Relaxed structures from a DFT study of these cases:
- an inhibitor layer of bis(dimethylamino)dimethylsilane (bound by SiMe2(NMe2)2 + H* → SiC4H12N* + C2H7N) on amorphous Ta2O5 with 4.7 OH per nm²
- a full inhibitor layer of bis(dimethylamino)dimethylsilane (bound by SiMe2(NMe2)2 + H* → SiC4H12N* + C2H7N) on amorphous Ta2O5 with 4.7 OH per nm²

They can include metastable forms and reference structures, such as a clean host or a free molecule. Learned potentials proposed many of the starting structures, and made any amorphous part.

A slab (H12O66Ta24), relaxed in r2SCAN+rVV10 with the first 49 atoms held:
102
Lattice="11.1278 0 0 -0.443 11.4116 0 0 0 30" pbc="T T F"
H 3.724 9.519 6
H 2.882 7.387 6.176
O 2.842 9.295 6.318
O 2.924 6.495 6.567
H 0.595 9.244 6.573
H 1.854 0.684 7.546
O 0.745 9.534 7.479
H 6.773 5.905 7.679
O 9.882 7.999 7.74
O 7.698 6.181 7.752
O 4.599 10.291 7.785
O 2.536 0.328 8.125
O 4.84 5.154 8.054
Ta 2.679 9.712 8.248
Ta 3.183 6.081 8.387
O 7.596 0.341 8.471
O 9.711 10.951 8.577
H 5.228 4.593 8.747
O 1.61 5.16 8.701
O 10.525 2.332 8.774
O 10.202 5.142 8.752
Ta 9.133 6.652 8.841
O 3.209 7.957 8.753
Ta 5.841 0.005 9.033
O 1.934 2.64 8.963
Ta 10.502 9.309 9.037
O 4.866 1.625 9.154
Ta 9.224 1.087 9.33
Ta 0.371 3.85 9.551
O 7.918 2.576 9.663
O 1.227 9.525 9.707
Ta 3.028 1.444 9.814
O 8.508 8.423 9.819
O 3.427 10.754 9.916
O -0.254 7.551 10.129
O 3.652 5.793 10.381
O 8.093 5.995 10.474
O 5.946 4.169 10.618
O 5.814 10.594 10.649
Ta 7.89 4.029 10.814
O 9.86 3.814 10.904
O 9.649 0.663 11.041
O 5.704 8.032 10.97
O 10.435 9.963 11.014
O 1.763 1.004 11.234
O 3.557 2.826 11.165
O 1.224 3.877 11.188
Ta 7.494 7.897 11.373
O 2.809 8.551 11.393
Ta 4.336 4.611 11.546
Ta 0.836 8.477 11.509
Ta 4.397 9.51 11.646
Ta 0.222 0.011 12.221
O 1.212 6.694 12.268
O 7.737 9.407 12.458
O 3.729 11.214 12.507
O -0.053 2.036 12.55
O 8.011 3.531 12.592
Ta 1.956 2.693 12.725
O 1.012 10.006 12.708
O 10.283 8.102 12.753
O 5.393 5.521 12.874
Ta 10.05 3.602 12.98
O 2.954 4.575 12.982
O 9.982 5.445 12.995
O 7.732 6.84 13.003
O 4.843 9.019 13.335
O 3.518 2.248 13.734
O 9.694 11.11 13.696
O 1.575 0.859 13.759
O 0.807 3.929 13.833
Ta 1.712 5.886 13.845
Ta 3.411 0.289 14.089
Ta 9.684 7.025 14.096
O 3.03 7.16 14.108
Ta 8.194 10.15 14.163
O 6.693 11.283 14.229
Ta 6.5 5.975 14.317
O 9.407 3.165 14.743
O 0.214 6.648 14.901
O 8.672 8.48 14.968
O 2.837 10.031 15.037
O 8.341 5.675 15.153
O 6.262 4.321 15.269
O 5.644 7.242 15.262
Ta 3.927 8.453 15.253
O 4.785 0.743 15.445
Ta 8.005 3.765 15.846
H 3.123 4.649 15.939
O 2.415 5.303 15.9
Ta 6.487 0.32 16.04
O 7.326 2.031 16.165
O 5.378 9.693 16.159
O 7.973 10.736 16.171
H 2.758 6.151 16.354
H 6.038 9.109 16.551
O 3.286 7.639 16.692
H 8.369 10.288 16.921
O 8.507 4.193 17.61
O 6.36 0.211 17.957
H 8.477 3.612 18.374
H 5.469 10.933 18.45
